Relaxed crystal structures

Ca2AgSi3 (Fmmm), relaxed in PBE:
{"group": "Fmmm", "cell": {"a": 8.337, "b": 8.661, "c": 14.426}, "sites": [["Ca", "8f", 0.25, 0.25, 0.25], ["Ca", "8h", 0, 0.2467, 0], ["Ag", "8i", 0, 0, 0.3334], ["Si", "8i", 0, 0, 0.1619], ["Si", "16n", 0.244, 0, 0.0809]]}

Ca2CuSi3 (Fmmm), relaxed in PBE:
{"group": "Fmmm", "cell": {"a": 8.073, "b": 8.68, "c": 13.984}, "sites": [["Ca", "8f", 0.25, 0.25, 0.25], ["Ca", "8h", 0, 0.2456, 0], ["Cu", "8i", 0, 0, 0.3332], ["Si", "8i", 0, 0, 0.168], ["Si", "16n", 0.2535, 0, 0.084]]}

LiCa2Si3 (Fmmm), relaxed in PBE:
{"group": "Fmmm", "cell": {"a": 8.364, "b": 8.481, "c": 14.4}, "sites": [["Ca", "8f", 0.25, 0.25, 0.25], ["Ca", "8h", 0, 0.2454, 0], ["Li", "8i", 0, 0, 0.333], ["Si", "8i", 0, 0, 0.1627], ["Si", "16n", 0.2465, 0, 0.0816]]}

Ca2NiSi2 (C2/m), relaxed in PBE:
{"group": "C2/m", "cell": {"a": 10.737, "b": 4.201, "c": 10.197, "beta": 118.65}, "sites": [["Ca", "4i", -0.0015, 0, 0.3314], ["Ca", "4i", 0.1902, 0, 0.1074], ["Ni", "4i", 0.2812, 0, 0.647], ["Si", "4i", 0.3262, 0, 0.4389], ["Si", "4i", 0.4965, 0, 0.1189]]}

Ca2CuAlSi2 (Pmmn), relaxed in PBE:
{"group": "Pmmn", "origin": 2, "cell": {"a": 4.159, "b": 8.424, "c": 7.281}, "sites": [["Ca", "4e", 0.25, -0.0038, 0.7643], ["Cu", "2a", 0.25, 0.25, 0.0775], ["Si", "2a", 0.25, 0.25, 0.4044], ["Al", "2b", 0.75, 0.25, 0.5866], ["Si", "2b", 0.75, 0.25, 0.9206]]}

Ca2CuSi3 (Pmma), relaxed in PBE:
{"group": "Pmma", "cell": {"a": 8.073, "b": 4.332, "c": 6.996}, "sites": [["Ca", "2e", 0.25, 0, -0.0064], ["Ca", "2c", 0, 0, 0.5], ["Cu", "2f", 0.25, 0.5, 0.3388], ["Si", "2f", 0.25, 0.5, 0.6689], ["Si", "4j", 0.007, 0.5, 0.1683]]}
